Relaxed surfaces of CaHgAs2Sn2 (P-3m1)

Miller indices refer to the conventional cell with roughly a = 4.1 Å, c = 10.9 Å. A slab's termination, or an adsorbate's site, needn't be the most stable one. Unless it was free, the lattice is the bulk crystal's, which may come from another functional.

A (30-32) slab (20 As, 10 Ca, 10 Hg and 20 Sn atoms), relaxed in r2SCAN+rVV10 with the first 36 atoms held:
60
Lattice="4.1384 0 0 0 32.772 0 0 0 31.5915" pbc="T T F"
Sn 2.069 27.782 12.173
As 2.069 7.322 12.484
Hg 0 3.633 12.881
Ca 2.069 20.019 12.881
Sn 0 16.597 13.339
As 2.069 32.716 13.279
Sn 2.069 12.256 13.59
As 0 28.909 13.65
Ca 0 8.834 14.047
Hg 2.069 25.22 14.047
As 0 21.53 14.445
Sn 2.069 5.412 14.504
Sn 0 1.07 14.756
As 2.069 17.723 14.815
Hg 0 14.034 15.213
Ca 2.069 30.42 15.213
As 2.069 10.345 15.61
Sn 0 26.998 15.67
Sn 2.069 22.657 15.921
As 0 6.538 15.981
Hg 2.069 2.849 16.379
Ca 0 19.235 16.379
Sn 2.069 15.813 16.836
As 0 31.932 16.776
Sn 0 11.472 17.087
As 2.069 28.125 17.147
Ca 2.069 8.05 17.544
Hg 0 24.436 17.544
As 2.069 20.747 17.942
Sn 0 4.628 18.002
Sn 2.069 0.286 18.253
As 0 16.94 18.313
Hg 2.069 13.25 18.71
Ca 0 29.636 18.71
As 0 9.561 19.107
Sn 0 21.873 19.419
Sn 2.069 7.818 7.385
Sn 0 29.356 8.518
Hg 2.069 5.224 8.761
As 0 8.347 9.064
Sn 2.069 17.209 9.909
Hg 0 26.77 9.904
As 2.069 29.851 10.203
Ca 2.069 9.769 10.715
Sn 0 6.287 10.993
As 0 18.377 11.265
Hg 2.069 14.811 11.722
Ca 0 31.284 11.845
As 0 11.208 12.143
As 2.069 5.662 19.427
Ca 2.069 18.351 19.757
Hg 0 2.081 19.856
As 2.069 31.296 20.326
Sn 2.069 10.604 20.702
Ca 0 7.143 20.874
As 0 19.64 21.482
Sn 0 32.475 21.681
Sn 2.069 21.292 22.059
As 2.069 8.389 22.611
Sn 0 10.013 23.308

A (30-31) slab (20 As, 10 Ca, 10 Hg and 20 Sn atoms), relaxed in r2SCAN+rVV10 with the first 35 atoms held:
60
Lattice="4.1384 0 0 2.0692 32.1787 0 0 0 31.1755" pbc="T T F"
Sn 4.138 17.435 12.259
As 2.069 8.122 12.417
Ca 2.069 31.38 12.62
As 4.138 22.46 12.822
Sn 2.069 13.147 12.98
Hg 4.138 4.498 13.213
Sn 4.138 28.028 13.446
As 2.069 18.716 13.605
Ca 4.138 9.795 13.807
As 2.069 0.874 14.009
Sn 2.069 23.74 14.168
Hg 4.138 15.091 14.401
Sn 2.069 6.443 14.633
As 2.069 29.309 14.792
Ca 4.138 20.388 14.994
As 2.069 11.467 15.196
Sn 4.138 2.154 15.355
Hg 4.138 25.685 15.588
Sn 2.069 17.036 15.821
As 4.138 7.723 15.979
Ca 4.138 30.981 16.181
As 2.069 22.06 16.384
Sn 4.138 12.748 16.542
Hg 2.069 4.099 16.775
Sn 2.069 27.629 17.008
As 4.138 18.316 17.166
Ca 2.069 9.396 17.369
As 4.138 0.475 17.571
Sn 4.138 23.341 17.729
Hg 2.069 14.692 17.962
Sn 4.138 6.044 18.195
As 4.138 28.91 18.353
Ca 2.069 19.989 18.556
As 4.138 11.068 18.758
Sn 2.069 1.755 18.917
Sn 2.069 8.087 7.281
Sn 2.069 17.709 8.807
Hg 2.069 5.651 8.925
As 4.138 8.773 8.903
As 4.138 19.012 10.035
Sn 2.069 28.255 9.978
Ca 2.069 10.364 10.395
Hg 2.069 15.489 10.841
Sn 4.138 6.935 11.043
As 4.138 29.572 11.201
Ca 2.069 20.782 11.547
As 4.138 11.948 11.658
Hg 2.069 26.07 12.038
Hg 2.069 25.298 19.142
As 2.069 7.225 19.5
Ca 2.069 30.587 19.627
As 4.138 21.799 19.974
Sn 2.069 12.272 20.239
Hg 4.138 3.71 20.314
Ca 4.138 8.858 20.776
As 2.069 0.188 21.137
Sn 2.069 23.112 21.199
Sn 4.138 1.506 22.357
As 2.069 10.279 22.373
Sn 4.138 11.969 22.888

A (31-42) slab (24 As, 12 Ca, 12 Hg and 24 Sn atoms), relaxed in r2SCAN+rVV10 with the first 36 atoms held:
72
Lattice="12.8454 0 0 -4.8457 12.5956 0 0 0 29.5624" pbc="T T F"
Sn 10.824 0.604 12.281
Ca 2 0.769 12.338
As 8.174 7.046 12.331
Hg -0.423 7.067 12.338
As 3.825 7.088 12.346
Sn 6.021 0.935 12.396
As 1.826 3.6 13.323
As 6.174 3.557 13.308
Hg 10.423 3.578 13.315
Sn 3.978 9.711 13.258
Ca 8 9.876 13.315
Sn -0.825 10.042 13.373
Sn 1.979 6.222 14.235
As 4.174 0.068 14.285
Hg 8.423 0.09 14.293
As 12.671 0.111 14.3
Ca 6 6.387 14.293
Sn 10.021 6.553 14.35
Sn -0.021 2.733 15.212
Ca 4 2.899 15.27
Sn 8.021 3.064 15.327
As -2.671 9.175 15.262
Hg 1.577 9.196 15.27
As 5.825 9.218 15.277
Hg -0.423 5.707 16.247
As 8.174 5.686 16.24
Sn 5.978 11.84 16.189
Ca -2.846 12.005 16.247
As 3.825 5.729 16.254
Sn 1.175 12.171 16.305
As 1.826 2.24 17.231
As 6.174 2.197 17.217
Hg 10.423 2.219 17.224
Sn 3.978 8.351 17.167
Ca 8 8.516 17.224
Sn -0.825 8.682 17.282
Sn 7.994 5.982 7.617
As 8.09 8.477 8.477
Sn 6.24 2.267 8.62
Hg 10.281 5.009 9.338
As 6.234 4.862 9.442
Sn -0.672 11.4 9.529
Ca 7.879 11.179 9.649
As 4.317 1.395 10.349
As -0.282 1.424 10.403
Hg 8.485 1.514 10.433
Sn -2.915 7.961 10.366
Ca 6.027 7.77 10.463
As -2.566 10.576 11.317
Sn -0.159 3.882 11.362
Ca 4.055 4.284 11.405
Hg 1.565 10.575 11.37
As 5.742 10.597 11.423
Sn 7.977 4.468 11.476
Sn 2.023 4.818 18.086
As -0.588 11.285 18.139
Ca 5.945 5.001 18.158
Sn 10.158 5.404 18.201
Hg 3.588 11.306 18.192
As 7.72 11.305 18.246
Ca 3.973 1.516 19.099
Hg 1.514 7.772 19.129
Sn 0.069 1.324 19.197
As -2.564 7.862 19.159
As 5.682 7.891 19.213
Ca -2.725 10.703 19.914
Sn 5.826 10.481 20.033
As 3.766 4.423 20.12
Hg -0.281 4.277 20.224
Sn 3.76 7.018 20.942
As 1.91 0.809 21.086
Sn 2.006 3.304 21.945

A (21-33) slab (18 As, 9 Ca, 9 Hg and 18 Sn atoms), relaxed in r2SCAN+rVV10 with the first 23 atoms held:
54
Lattice="10.9492 0 0 0.7821 11.4079 0 0 0 29.1414" pbc="T T F"
As 3.91 6.493 12.236
Sn 8.603 4.843 12.573
Hg 2.346 2.567 12.672
Sn 7.039 0.292 12.771
As 1.564 10.049 13.108
Ca 6.257 8.03 13.305
As 10.949 6.011 13.502
Sn 4.693 4.36 13.839
Hg 9.385 2.085 13.938
Sn 3.91 11.217 14.037
As 8.603 9.567 14.374
Ca 2.346 7.547 14.571
As 7.039 5.528 14.767
Sn 0.782 3.877 15.105
Hg 5.475 1.602 15.204
Sn 10.949 10.735 15.303
As 4.693 9.084 15.64
Ca 9.385 7.065 15.836
As 3.128 5.046 16.033
Sn 7.821 3.395 16.37
Hg 1.564 1.12 16.469
Sn 7.039 10.252 16.568
As 0.782 8.602 16.906
Sn 2.379 7.421 7.503
Hg 2.847 4.692 8.517
As 4.726 8.147 8.454
Sn 9.472 6.386 8.765
As 0.781 7.484 9.746
Ca 6.946 9.54 9.756
Sn 5.384 5.981 9.921
Hg 10.19 3.721 9.96
As 9.256 11.153 10.593
Ca 3.2 8.98 10.816
As 7.854 6.905 10.911
Hg 6.147 2.965 11.251
Sn 1.579 5.396 11.347
Sn 10.67 0.834 11.625
As 5.441 10.58 11.912
Ca 10.139 8.632 11.979
As 10.195 4.511 17.228
Ca 5.486 6.483 17.17
Sn 4.193 2.858 17.506
Sn 3.098 9.735 17.812
Hg 8.728 0.76 17.882
Ca 1.51 6.082 18.311
As 7.81 8.205 18.254
As 6.378 3.961 18.541
Hg 4.673 0.02 19.098
Sn 10.244 9.172 19.202
Ca 8.701 5.564 19.375
As 3.923 7.604 19.45
Sn 6.156 8.804 20.364
As 10.953 6.91 20.622
Sn 1.919 8.652 21.034

A (21-32) slab (18 As, 9 Ca, 9 Hg and 18 Sn atoms), relaxed in r2SCAN+rVV10 with the first 22 atoms held:
54
Lattice="10.9492 0 0 -3.1284 10.9984 0 0 0 28.8693" pbc="T T F"
Sn 0 1.582 12.169
As 3.91 7.347 12.237
As 1.564 10.98 12.694
Sn 8.603 5.746 12.762
Hg 2.346 3.497 13.122
Ca 6.257 8.996 13.122
Sn 7.039 1.248 13.482
As 0 7.013 13.549
As -2.346 10.646 14.007
Sn 4.693 5.412 14.074
Hg 9.385 3.163 14.435
Ca 2.346 8.663 14.435
Sn 3.128 0.915 14.795
As 7.039 6.679 14.862
As 4.693 10.312 15.32
Sn 0.782 5.078 15.387
Hg 5.475 2.83 15.748
Ca -1.564 8.329 15.748
Sn 10.167 0.581 16.108
As 3.128 6.346 16.175
As 0.782 9.979 16.633
Sn 7.821 4.745 16.7
Sn 2.531 7.16 7.591
As 4.741 8.425 8.326
Sn -1.445 6.59 8.901
Hg 3.112 4.644 9.129
Ca 6.928 10.049 9.437
As 0.821 7.893 9.633
As 1.428 0.766 10.042
Sn 5.478 6.521 10.07
Hg -0.717 4.176 10.523
Ca 3.18 9.606 10.511
Sn 3.632 1.929 10.946
As 7.92 7.628 10.877
As 8.552 0.402 11.447
Sn 1.584 6.125 11.522
Hg 6.302 3.731 11.619
Ca -0.771 9.429 11.706
Ca 5.463 7.896 17.163
Sn 6.237 0.202 17.347
Hg 1.519 2.596 17.25
As -0.731 5.925 17.422
Sn 4.189 4.397 17.923
As 7.722 9.697 17.992
Hg 8.538 2.151 18.346
Ca 1.513 7.72 18.358
As 6.393 5.561 18.828
Sn -0.785 10.805 18.799
As 3.872 9.433 19.236
Ca 8.714 7.276 19.432
Hg 4.709 1.683 19.74
Sn 6.138 10.735 19.968
As -0.049 8.9 20.543
Sn 2.162 10.165 21.279

A (21-34) slab (20 As, 10 Ca, 10 Hg and 20 Sn atoms), relaxed in r2SCAN+rVV10 with the first 34 atoms held:
60
Lattice="10.9492 0 0 4.6925 11.9576 0 0 0 30.4337" pbc="T T F"
Hg 2.346 1.682 12.198
As 3.91 5.632 12.18
Ca 10.167 7.661 12.198
As 5.475 9.69 12.216
Sn 8.603 3.955 12.34
Sn 7.821 10.753 13.263
Hg 9.385 1.068 13.405
As 10.949 5.018 13.387
Ca 6.257 7.047 13.405
As 12.513 9.076 13.424
Sn 4.693 3.341 13.548
Sn 14.86 10.139 14.471
Hg 5.475 0.454 14.613
As 7.039 4.404 14.595
Ca 13.296 6.433 14.613
As 8.603 8.462 14.631
Sn 11.731 2.727 14.755
Sn 10.949 9.525 15.678
As 3.128 3.791 15.802
Ca 9.385 5.819 15.821
As 4.693 7.848 15.839
Hg 6.257 11.798 15.821
Sn 7.821 2.113 15.963
Sn 7.039 8.911 16.886
As 10.167 3.177 17.01
Ca 5.475 5.205 17.028
As 11.731 7.234 17.046
Hg 13.296 11.184 17.028
Sn 3.91 1.5 17.17
Sn 14.078 8.298 18.093
As 6.257 2.563 18.217
Ca 12.513 4.592 18.236
Hg 9.385 10.57 18.236
As 7.821 6.62 18.254
Sn 13.323 7.156 7.561
Hg 2.857 4.331 8.236
As 4.731 7.706 8.583
Sn 9.392 6.38 8.689
Hg 9.978 3.613 9.492
Sn 5.393 5.405 9.809
As 11.758 6.995 9.814
Ca 6.997 8.957 9.974
Hg 6.102 2.288 10.84
As 7.836 6.235 10.92
Ca 14.161 8.306 11.027
Sn 12.497 4.68 11.135
As 9.289 10.377 11.08
Sn 11.533 11.341 12.132
Sn 11.168 0.9 18.275
As 2.437 1.888 19.348
Ca 8.538 3.949 19.399
Sn 10.221 7.62 19.35
As 3.907 5.996 19.518
Hg 5.717 10.019 19.567
Ca 4.736 3.322 20.447
Sn 6.289 6.932 20.611
As 10.954 5.117 20.692
Sn 12.868 6.968 21.173
As 7.016 4.558 21.783
Sn 9.029 6.138 22.346

A (21-36) slab (22 As, 11 Ca, 11 Hg and 22 Sn atoms), relaxed in r2SCAN+rVV10 with the first 38 atoms held:
66
Lattice="10.9492 0 0 1.5642 13.4046 0 0 0 31.1563" pbc="T T F"
Ca 10.167 6.012 12.347
Hg 10.949 12.715 12.347
As 5.475 8.005 12.73
Sn 4.693 1.52 12.896
Sn 11.731 9.683 12.874
As 10.949 3.199 13.04
Ca 6.257 5.191 13.424
Hg 7.039 11.893 13.424
As 1.564 7.183 13.807
Sn 0.782 0.699 13.973
Sn 7.821 8.862 13.951
As 7.039 2.377 14.117
Ca 2.346 4.37 14.501
Hg 3.128 11.072 14.501
As 8.603 6.362 14.884
Sn 3.91 8.041 15.029
Sn 9.385 13.282 15.05
As 3.128 1.556 15.195
Ca 9.385 3.548 15.578
Hg 10.167 10.251 15.578
As 4.693 5.541 15.962
Sn 10.949 7.219 16.106
Sn 5.475 12.461 16.128
As 10.167 0.735 16.272
Ca 5.475 2.727 16.655
Hg 6.257 9.429 16.655
As 0.782 4.719 17.039
Sn 7.039 6.398 17.183
Sn 1.564 11.639 17.205
As 7.821 13.318 17.349
Ca 1.564 1.906 17.733
Hg 2.346 8.608 17.733
As 7.821 3.898 18.116
Sn 3.128 5.577 18.26
Sn 8.603 10.818 18.282
As 3.91 12.497 18.426
Ca 8.603 1.084 18.81
Hg 9.385 7.787 18.81
Sn 2.451 6.272 7.704
Hg 2.968 3.39 7.87
Sn 9.415 5.384 8.694
As 4.785 6.691 8.825
Hg 9.966 2.526 8.975
Sn 5.438 4.221 9.626
As 0.851 5.738 9.895
Ca 7.037 7.778 10.412
Hg 8.382 12.049 10.724
Sn 1.581 3.271 10.766
As 7.858 4.905 10.863
Ca 3.214 6.87 11.318
As 9.394 8.913 11.748
Sn 8.61 2.386 11.839
Hg 4.582 11.169 11.795
As 3.92 4.044 11.97
As 3.909 3.071 19.147
Sn 10.149 4.721 19.363
As 10.93 11.59 19.401
Ca 4.629 0.274 19.83
As 10.937 2.143 20.319
Sn 6.216 4.001 20.387
Ca 2.336 12.755 20.73
As 6.989 1.421 21.282
Sn 2.346 3.028 21.489
Sn 9.043 2.944 22.125
As 3.048 0.471 22.25
Sn 4.992 1.957 23.135

A (21-36) slab (32 As, 16 Ca, 16 Hg and 32 Sn atoms), relaxed in r2SCAN+rVV10 with the first 38 atoms held:
96
Lattice="10.9492 0 0 1.5642 13.4046 0 0 0 36.5423" pbc="T T F"
Sn 3.91 8.041 15.029
Sn 9.385 13.282 15.05
As 3.128 1.556 15.195
Ca 9.385 3.548 15.578
Hg 10.167 10.251 15.578
As 4.693 5.541 15.962
Sn 10.949 7.219 16.106
Sn 5.475 12.461 16.128
As 10.167 0.735 16.272
Ca 5.475 2.727 16.655
Hg 6.257 9.429 16.655
As 0.782 4.719 17.039
Sn 7.039 6.398 17.183
Sn 1.564 11.639 17.205
As 7.821 13.318 17.349
Ca 1.564 1.906 17.733
Hg 2.346 8.608 17.733
As 7.821 3.898 18.116
Sn 3.128 5.577 18.26
Sn 8.603 10.818 18.282
As 3.91 12.497 18.426
Ca 8.603 1.084 18.81
Hg 9.385 7.787 18.81
As 3.91 3.077 19.193
Sn 10.167 4.755 19.337
Sn 4.693 9.997 19.359
As 10.949 11.675 19.504
Ca 4.693 0.263 19.887
Hg 5.475 6.965 19.887
As 10.949 2.255 20.27
Sn 6.257 3.934 20.415
Sn 11.731 9.175 20.436
As 7.039 10.854 20.581
Hg 1.564 6.144 20.964
Ca 2.346 12.846 20.964
As 7.039 1.434 21.348
Sn 2.346 3.113 21.492
Sn 7.821 8.354 21.514
Sn 2.381 6.37 7.743
Hg 2.919 3.495 7.899
Sn 9.378 5.517 8.73
Hg 9.956 2.657 8.936
As 4.727 6.775 8.851
Sn 5.416 4.308 9.649
As 0.813 5.827 9.942
Ca 6.934 7.82 10.441
Hg 8.224 12.272 10.648
Sn 1.553 3.352 10.79
As 7.843 4.979 10.897
Ca 3.179 6.941 11.356
As 9.271 9.034 11.715
Hg 4.394 11.227 11.651
Sn 8.616 2.421 11.793
As 3.907 4.111 11.995
Hg 10.867 12.721 12.202
Ca 10.135 6.238 12.383
As 5.433 8.087 12.832
Sn 4.649 1.539 12.854
Sn 11.556 9.716 12.893
As 10.909 3.244 13.038
Hg 6.918 11.83 13.346
Ca 6.258 5.273 13.444
As 1.545 7.257 13.858
Sn 7.784 8.889 13.945
Sn 0.77 0.713 13.969
As 7.029 2.35 14.061
Hg 3.09 11.059 14.42
Ca 2.324 4.396 14.498
As 8.613 6.368 14.939
As 3.122 10.025 21.598
Ca 9.417 11.991 22.038
Hg 8.54 5.327 22.227
As 3.125 0.646 22.496
Sn 9.403 2.251 22.583
Sn 3.993 7.525 22.579
As 10.201 9.126 22.679
Ca 5.48 11.128 23.102
Hg 4.665 4.55 23.301
As 11.76 13.124 23.487
Sn 11.185 6.67 23.584
Sn 5.517 1.441 23.682
As 6.336 8.301 23.718
Ca 1.599 10.168 24.199
Hg 1.033 3.705 24.372
As 7.83 12.305 24.486
Sn 1.503 0.56 24.81
As 2.497 7.366 24.794
Ca 8.603 9.536 25.183
As 3.94 11.359 25.645
Sn 10.143 13.236 25.749
Ca 4.826 8.623 26.092
As 10.954 10.672 26.647
Sn 6.286 12.247 26.837
Sn 2.073 12.216 27.457
As 7.053 9.718 27.614
Sn 8.988 11.233 28.488
